Relaxed structures from a DFT study of As on Ga's site at the Ga core of the 30° Shockley partial in GaAs (F-43m)

They can include metastable forms and reference structures, such as a clean host or a free molecule. Learned potentials proposed many of the starting structures, and made any amorphous part.

The defect in the perfect supercell (As289Ga287, charge -2), relaxed in r2SCAN:
576
Lattice="20.8284 -19.6372 0 20.8284 19.6372 0 0 0 16.0337" pbc="T T T"
As 20.826 -17.184 -0.001
Ga 23.138 -16.365 -0.001
As 16.198 -13.905 0.001
As 23.139 -13.911 0.001
Ga 18.512 -13.089 -0.001
Ga 25.453 -13.091 -0.001
As 11.569 -10.633 -0.001
As 18.512 -10.635 0
As 25.455 -10.638 0.001
Ga 13.883 -9.816 -0.001
Ga 20.827 -9.818 -0.001
As 13.883 -7.361 -0.001
As 20.823 -7.364 -0.001
As 27.741 -7.357 0.03
Ga 9.255 -6.542 -0.001
Ga 16.198 -6.544 -0.001
Ga 23.14 -6.548 0
As 9.256 -4.087 -0.002
As 16.2 -4.09 -0.001
As 23.145 -4.092 0
Ga 4.623 -3.271 -0.001
Ga 11.57 -3.268 -0.001
Ga 18.516 -3.274 0
Ga 25.464 -3.277 0
As 4.626 -0.817 -0.002
As 11.571 -0.815 -0.001
As 18.517 -0.82 -0.001
As 25.46 -0.82 0
As 32.381 -0.79 0.03
Ga 6.94 0.003 -0.001
Ga 13.886 0.005 -0.002
Ga 20.832 -0.001 -0.001
Ga 27.778 -0.004 0
As 6.942 2.455 -0.001
As 13.887 2.456 -0.002
As 20.83 2.454 -0.001
As 27.772 2.454 0
As 34.713 2.457 0.001
Ga 9.257 3.278 0
Ga 23.145 3.273 0
Ga 30.085 3.278 0
Ga 37.025 3.276 -0.001
As 23.143 5.727 -0.001
As 30.083 5.734 -0.001
Ga 18.511 6.548 -0.001
Ga 25.456 6.548 -0.001
Ga 32.398 6.549 -0.001
As 18.513 9 -0.001
As 25.456 9.003 -0.001
Ga 20.824 9.821 -0.001
Ga 27.768 9.823 -0.001
As 27.771 12.277 -0.001
Ga 20.822 19.634 0
As 14.015 12.179 0.146
Ga 19.666 -16.366 2.003
As 19.667 -13.91 2.004
As 26.614 -13.908 2.003
Ga 15.04 -13.088 2.005
Ga 21.981 -13.092 2.004
As 15.04 -10.633 2.004
As 21.981 -10.638 2.005
As 28.929 -10.634 1.999
Ga 10.412 -9.815 2.003
Ga 17.354 -9.817 2.004
Ga 24.297 -9.818 2.004
Ga 31.246 -9.81 2.004
As 10.413 -7.36 2.002
As 17.354 -7.362 2.003
As 24.272 -7.365 2.017
As 31.252 -7.364 1.991
Ga 26.583 -6.551 2.015
Ga 33.58 -6.562 2.004
Ga 12.726 -6.542 2.003
Ga 19.669 -6.547 2.005
As 5.784 -4.088 2.002
As 12.727 -4.088 2.003
As 19.672 -4.093 2.003
As 26.613 -4.092 2.008
As 33.56 -4.1 1.991
Ga 8.097 -3.269 2.003
Ga 15.042 -3.27 2.003
Ga 21.988 -3.275 2.004
Ga 28.934 -3.277 1.99
Ga 35.864 -3.279 2.004
As 1.157 -0.818 2.003
As 8.099 -0.816 2.003
As 15.043 -0.817 2.002
As 21.988 -0.82 2.003
As 28.928 -0.817 2.009
As 35.867 -0.82 1.999
Ga 3.468 0.002 2.004
Ga 10.413 0.004 2.004
Ga 17.359 0.001 2.002
Ga 24.305 -0.003 2.004
Ga 31.236 0.032 2.016
Ga 38.179 -0.004 2
As 3.47 2.456 2.003
As 10.415 2.455 2.004
As 17.358 2.453 2.002
As 24.302 2.453 2.003
As 31.233 2.482 2.017
As 38.182 2.454 2.003
Ga 5.784 3.277 2.003
Ga 12.73 3.277 2.003
Ga 19.672 3.273 2.004
Ga 26.617 3.273 2.004
Ga 33.554 3.276 2.004
As 12.731 5.726 2.002
As 19.672 5.726 2.003
As 26.614 5.729 2.003
As 33.555 5.732 2.005
Ga 15.055 6.53 2.019
Ga 21.985 6.547 2.003
Ga 8.102 6.552 2.001
Ga 28.927 6.55 2.004
As 15.053 8.971 2.019
As 21.986 9.001 2.002
As 28.926 9.006 2.003
Ga 17.356 9.819 2.006
Ga 24.298 9.82 2.004
As 17.387 12.273 2.018
As 24.3 12.275 2.002
Ga 19.689 13.086 2.019
Ga 26.611 13.095 2.002
As 19.672 15.544 2.002
Ga 21.981 16.363 2.003
As 20.825 -17.184 4.007
Ga 23.139 -16.363 4.008
As 16.196 -13.911 4.008
As 23.141 -13.909 4.008
Ga 18.509 -13.093 4.008
Ga 25.457 -13.088 4.007
As 11.568 -10.632 4.008
As 18.509 -10.637 4.008
As 25.457 -10.634 4.008
Ga 13.882 -9.815 4.008
Ga 20.824 -9.82 4.009
Ga 27.776 -9.813 4.006
As 13.881 -7.361 4.007
As 20.814 -7.365 4.015
As 27.768 -7.36 4.009
Ga 30.095 -6.558 3.996
Ga 9.257 -6.541 4.006
Ga 16.194 -6.544 4.006
Ga 23.127 -6.547 4.018
As 9.257 -4.087 4.007
As 16.199 -4.09 4.007
As 23.141 -4.091 4.011
As 30.091 -4.096 3.999
As 37.028 -4.099 4.006
Ga 4.626 -3.27 4.008
Ga 11.571 -3.269 4.008
Ga 18.515 -3.274 4.006
Ga 25.46 -3.275 4.009
Ga 32.413 -3.279 3.996
As 4.629 -0.815 4.008
As 11.572 -0.816 4.007
As 18.515 -0.822 4.005
As 25.457 -0.818 4.011
As 32.394 -0.817 4.01
As 39.338 -0.822 4.006
Ga 6.942 0.005 4.008
Ga 13.887 0.003 4.007
Ga 20.83 -0.001 4.007
Ga 27.774 -0.002 4.009
Ga 34.709 -0.007 4.006
As 6.944 2.458 4.007
As 13.888 2.454 4.008
As 20.83 2.452 4.007
As 27.77 2.457 4.011
As 34.71 2.452 4.008
Ga 9.259 3.28 4.007
Ga 16.208 3.263 4.014
Ga 23.144 3.273 4.007
Ga 30.08 3.289 4.018
Ga 37.023 3.27 4.007
As 9.26 5.732 4.006
As 16.211 5.709 4.018
As 23.144 5.727 4.006
As 30.079 5.742 4.014
Ga 18.518 6.544 4.011
Ga 25.457 6.547 4.007
Ga 32.396 6.55 4.008
Ga 11.578 6.552 4.006
As 11.579 9.002 4.007
As 18.519 8.998 4.009
As 25.458 9.002 4.007
Ga 13.896 9.829 4.011
Ga 20.831 9.816 4.01
Ga 27.768 9.826 4.006
As 13.878 12.278 4.046
As 20.849 12.27 4.018
As 27.772 12.279 4.005
Ga 16.194 13.078 4.011
Ga 23.154 13.092 4.014
As 23.144 15.547 4.007
Ga 18.51 16.357 4.006
Ga 20.822 19.634 4.007
Ga 19.666 -16.367 6.012
As 19.668 -13.911 6.012
As 26.615 -13.906 6.011
Ga 15.038 -13.092 6.012
Ga 21.983 -13.092 6.012
As 15.038 -10.636 6.012
As 21.983 -10.637 6.012
As 28.932 -10.632 6.012
Ga 10.412 -9.813 6.012
Ga 17.351 -9.819 6.012
Ga 24.299 -9.817 6.012
As 10.413 -7.359 6.011
As 17.344 -7.364 6.012
As 24.297 -7.362 6.014
As 31.245 -7.361 6.011
Ga 12.726 -6.542 6.012
Ga 19.656 -6.546 6.013
Ga 26.619 -6.548 6.015
As 5.787 -4.087 6.011
As 12.728 -4.089 6.012
As 19.668 -4.092 6.012
As 26.617 -4.092 6.012
As 33.554 -4.094 6.01
Ga 8.1 -3.268 6.011
Ga 15.042 -3.271 6.012
Ga 21.985 -3.273 6.013
Ga 28.939 -3.281 6.007
Ga 35.87 -3.284 6.013
As 1.155 -0.819 6.011
As 8.102 -0.814 6.011
As 15.045 -0.819 6.011
As 21.984 -0.819 6.012
As 28.929 -0.822 6.012
As 35.867 -0.824 6.011
Ga 3.468 0.002 6.011
Ga 10.415 0.006 6.012
Ga 17.362 -0.007 6.013
Ga 24.299 0.001 6.012
Ga 31.245 -0.004 6.014
Ga 38.179 -0.006 6.012
As 17.365 2.442 6.015
As 3.47 2.456 6.012
As 10.416 2.459 6.012
As 24.299 2.456 6.012
As 31.238 2.456 6.014
As 38.181 2.452 6.012
Ga 5.785 3.277 6.012
Ga 12.732 3.278 6.012
Ga 19.676 3.27 6.013
Ga 26.613 3.274 6.013
Ga 33.552 3.272 6.012
As 12.733 5.729 6.012
As 19.678 5.723 6.013
As 26.613 5.73 6.012
As 33.553 5.729 6.012
Ga 15.05 6.546 6.014
Ga 21.989 6.544 6.013
Ga 8.104 6.553 6.012
Ga 28.922 6.561 6.014
As 15.045 8.996 6.014
As 21.991 8.998 6.013
As 28.924 9.013 6.012
Ga 10.424 9.823 6.014
Ga 17.358 9.818 6.014
Ga 24.302 9.819 6.012
As 17.361 12.272 6.014
As 24.314 12.273 6.014
Ga 19.673 13.086 6.014
Ga 26.621 13.095 6.013
As 19.671 15.543 6.012
Ga 21.982 16.362 6.012
Ga 33.571 -6.556 6.05
As 20.825 -17.184 8.016
Ga 23.139 -16.364 8.016
As 16.195 -13.911 8.016
As 23.142 -13.909 8.016
Ga 18.509 -13.093 8.015
Ga 25.457 -13.088 8.017
As 11.569 -10.633 8.016
As 18.509 -10.638 8.015
As 25.457 -10.634 8.016
Ga 13.882 -9.816 8.016
Ga 20.824 -9.819 8.015
Ga 27.776 -9.813 8.018
As 13.881 -7.361 8.017
As 20.815 -7.365 8.012
As 27.774 -7.36 8.02
Ga 30.102 -6.552 8.022
Ga 9.258 -6.541 8.017
Ga 16.194 -6.544 8.018
Ga 23.128 -6.547 8.011
As 9.257 -4.087 8.016
As 16.198 -4.09 8.017
As 23.142 -4.092 8.015
As 30.089 -4.094 8.015
As 37.024 -4.099 8.02
Ga 4.627 -3.27 8.015
Ga 11.571 -3.269 8.016
Ga 18.515 -3.276 8.018
Ga 25.461 -3.274 8.015
Ga 32.411 -3.287 8.021
As 4.629 -0.815 8.015
As 11.573 -0.816 8.015
As 18.517 -0.824 8.018
As 25.455 -0.818 8.014
As 32.395 -0.822 8.019
As 39.339 -0.822 8.017
Ga 6.942 0.005 8.015
Ga 13.888 0.002 8.015
Ga 20.831 -0.001 8.018
Ga 27.773 -0.004 8.016
Ga 34.709 -0.007 8.018
As 6.944 2.459 8.016
As 13.889 2.453 8.015
As 20.831 2.453 8.018
As 27.77 2.455 8.015
As 34.71 2.453 8.016
Ga 9.259 3.28 8.017
Ga 16.206 3.27 8.013
Ga 23.145 3.272 8.018
Ga 30.08 3.286 8.011
Ga 37.023 3.269 8.016
As 9.26 5.733 8.017
As 16.206 5.718 8.015
As 23.146 5.726 8.018
As 30.08 5.74 8.013
Ga 18.517 6.545 8.015
Ga 25.458 6.548 8.017
Ga 32.397 6.549 8.015
Ga 11.577 6.556 8.017
As 11.578 9.006 8.021
As 18.518 8.997 8.016
As 25.458 9.002 8.018
Ga 13.9 9.825 8.025
Ga 20.829 9.818 8.014
Ga 27.769 9.826 8.018
As 20.838 12.272 8.015
As 27.775 12.279 8.019
Ga 16.198 13.076 8.025
Ga 23.147 13.09 8.013
As 23.146 15.546 8.015
Ga 18.506 16.356 8.017
Ga 20.822 19.634 8.016
As 13.883 12.275 8.053
Ga 19.665 -16.366 10.021
As 19.666 -13.911 10.019
As 26.615 -13.907 10.021
Ga 15.04 -13.088 10.02
Ga 21.98 -13.092 10.02
As 15.04 -10.633 10.02
As 21.981 -10.638 10.019
As 28.93 -10.633 10.022
Ga 10.412 -9.815 10.021
Ga 17.354 -9.817 10.02
Ga 24.296 -9.819 10.02
As 10.414 -7.361 10.021
As 17.353 -7.362 10.02
As 24.277 -7.365 10.011
As 31.276 -7.358 10.013
Ga 12.726 -6.542 10.022
Ga 19.669 -6.547 10.021
Ga 26.59 -6.549 10.012
As 5.785 -4.087 10.02
As 12.727 -4.088 10.021
As 19.672 -4.093 10.021
As 26.614 -4.091 10.018
As 33.562 -4.124 10.012
Ga 8.098 -3.269 10.02
Ga 15.042 -3.271 10.021
Ga 21.988 -3.275 10.021
Ga 28.936 -3.279 10.024
Ga 35.864 -3.281 10.032
As 1.157 -0.819 10.019
As 8.1 -0.816 10.02
As 15.043 -0.818 10.021
As 21.988 -0.82 10.021
As 28.928 -0.818 10.018
As 35.867 -0.821 10.022
Ga 3.468 0.001 10.019
Ga 10.414 0.005 10.019
Ga 17.359 -0.001 10.02
Ga 24.305 -0.003 10.022
Ga 31.237 0.025 10.012
Ga 38.179 -0.006 10.023
As 3.471 2.456 10.02
As 10.416 2.457 10.02
As 17.36 2.451 10.02
As 24.302 2.453 10.022
As 31.235 2.477 10.012
As 38.181 2.452 10.02
Ga 5.785 3.277 10.021
Ga 12.732 3.277 10.018
Ga 19.673 3.274 10.021
Ga 26.616 3.273 10.021
Ga 33.555 3.276 10.02
As 12.734 5.725 10.017
As 19.673 5.727 10.021
As 26.615 5.729 10.021
As 33.555 5.732 10.019
Ga 21.985 6.547 10.02
Ga 8.104 6.552 10.024
Ga 15.05 6.551 10.016
Ga 28.927 6.551 10.021
As 15.044 8.996 10.028
As 21.986 9 10.021
As 28.927 9.006 10.021
Ga 10.42 9.828 10.032
Ga 17.35 9.823 10.015
Ga 24.297 9.82 10.021
As 17.362 12.274 10.028
As 24.303 12.275 10.02
Ga 19.668 13.085 10.016
Ga 26.613 13.096 10.021
As 19.675 15.543 10.017
Ga 21.982 16.362 10.018
Ga 33.64 -6.604 10.133
As 20.825 -17.184 12.024
Ga 23.137 -16.365 12.024
As 16.198 -13.906 12.024
As 23.138 -13.91 12.023
Ga 18.512 -13.089 12.024
Ga 25.452 -13.091 12.024
As 11.569 -10.633 12.025
As 18.512 -10.635 12.024
As 25.454 -10.637 12.024
Ga 13.883 -9.816 12.025
Ga 20.827 -9.818 12.025
Ga 27.772 -9.815 12.028
As 13.883 -7.361 12.025
As 20.824 -7.364 12.025
As 27.739 -7.361 12.008
Ga 30.056 -6.558 11.976
Ga 9.255 -6.542 12.025
Ga 16.197 -6.544 12.025
Ga 23.14 -6.548 12.025
As 9.256 -4.087 12.024
As 16.2 -4.09 12.025
As 23.143 -4.092 12.024
As 30.091 -4.095 12.025
As 37.036 -4.126 12.012
Ga 4.624 -3.271 12.024
Ga 11.57 -3.268 12.025
Ga 18.516 -3.274 12.025
Ga 25.462 -3.278 12.025
Ga 32.4 -3.239 11.974
As 4.627 -0.817 12.024
As 11.571 -0.815 12.024
As 18.516 -0.82 12.024
As 25.461 -0.821 12.025
As 32.386 -0.787 12.008
As 39.34 -0.824 12.025
Ga 6.94 0.004 12.023
Ga 13.886 0.005 12.024
Ga 20.831 -0.001 12.025
Ga 27.778 -0.002 12.026
Ga 34.711 -0.001 12.027
As 6.943 2.456 12.024
As 13.887 2.456 12.024
As 20.83 2.454 12.025
As 27.772 2.456 12.025
As 34.712 2.458 12.024
Ga 9.258 3.281 12.023
Ga 16.203 3.274 12.024
Ga 23.145 3.273 12.025
Ga 30.086 3.278 12.025
Ga 37.025 3.276 12.024
As 9.262 5.73 12.025
As 16.204 5.721 12.021
As 23.143 5.728 12.025
As 30.083 5.734 12.025
Ga 25.456 6.547 12.025
Ga 32.398 6.548 12.025
Ga 11.581 6.56 12.018
Ga 18.513 6.551 12.024
As 11.607 9.003 12.013
As 18.51 9.003 12.024
As 25.456 9.002 12.025
Ga 20.822 9.819 12.023
Ga 27.768 9.823 12.025
Ga 13.907 9.943 11.997
As 20.834 12.272 12.021
As 27.771 12.278 12.025
Ga 16.089 13.029 11.997
Ga 23.141 13.091 12.023
As 23.141 15.546 12.024
Ga 18.503 16.35 12.018
Ga 20.82 19.633 12.023
As 13.781 12.347 12.243
Ga 19.675 -16.354 14.029
As 19.674 -13.901 14.028
As 26.599 -13.925 14.028
Ga 15.04 -13.09 14.029
Ga 21.987 -13.087 14.03
As 28.911 -10.663 14.03
As 15.04 -10.634 14.029
As 21.985 -10.633 14.029
Ga 10.412 -9.815 14.029
Ga 17.355 -9.817 14.029
Ga 24.301 -9.816 14.03
As 31.034 -7.46 13.992
As 10.413 -7.36 14.029
As 17.353 -7.363 14.029
As 24.297 -7.362 14.029
Ga 26.618 -6.554 14.039
Ga 12.726 -6.542 14.029
Ga 19.668 -6.546 14.029
As 5.784 -4.088 14.028
As 12.728 -4.088 14.029
As 19.672 -4.092 14.029
As 26.617 -4.096 14.028
As 33.576 -3.858 13.992
Ga 8.097 -3.269 14.028
Ga 15.043 -3.27 14.029
Ga 21.989 -3.275 14.03
Ga 28.934 -3.276 14.034
Ga 35.914 -3.246 14.001
As 1.151 -0.822 14.028
As 8.099 -0.815 14.028
As 15.044 -0.817 14.028
As 21.988 -0.82 14.029
As 28.934 -0.818 14.028
As 35.889 -0.793 14.03
Ga 3.462 -0.005 14.028
Ga 10.413 0.006 14.028
Ga 17.36 0 14.029
Ga 24.305 -0.003 14.029
Ga 31.252 0.002 14.039
Ga 38.192 0.021 14.028
As 3.462 2.448 14.028
As 10.414 2.458 14.028
As 17.359 2.452 14.029
As 24.302 2.454 14.029
As 31.24 2.46 14.029
As 38.193 2.473 14.028
Ga 5.775 3.264 14.028
Ga 12.729 3.281 14.028
Ga 19.672 3.275 14.029
Ga 26.617 3.272 14.03
Ga 33.555 3.274 14.03
As 12.732 5.731 14.026
As 19.671 5.728 14.028
As 26.614 5.729 14.029
As 33.555 5.731 14.029
Ga 8.081 6.531 14.028
Ga 21.984 6.548 14.029
Ga 15.047 6.557 14.019
Ga 28.926 6.551 14.029
As 15.038 9 13.996
As 21.984 9.002 14.028
As 28.926 9.006 14.029
Ga 10.404 9.768 14.002
Ga 17.346 9.825 14.033
Ga 24.296 9.82 14.028
As 17.354 12.276 13.996
As 24.301 12.275 14.028
Ga 19.659 13.083 14.019
Ga 26.611 13.094 14.029
As 19.667 15.541 14.025
Ga 21.975 16.36 14.028
As 33.112 -6.228 14.781
Ga 27.768 -9.807 16.03
Ga 30.078 -6.559 16.019
As 30.094 -4.097 16.026
As 37.022 -4.098 16.028
Ga 32.408 -3.261 16.021
As 39.342 -0.82 16.032
Ga 34.701 -0.001 16.03
Ga 16.202 3.278 16.031
As 9.258 5.727 16.031
As 16.199 5.727 16.029
Ga 11.574 6.556 16.03
As 11.576 9.005 16.029
Ga 13.918 9.769 16.031
As 20.827 12.275 16.03
Ga 16.254 13.075 16.031
Ga 23.137 13.09 16.031
As 23.14 15.546 16.032
Ga 18.503 16.357 16.03
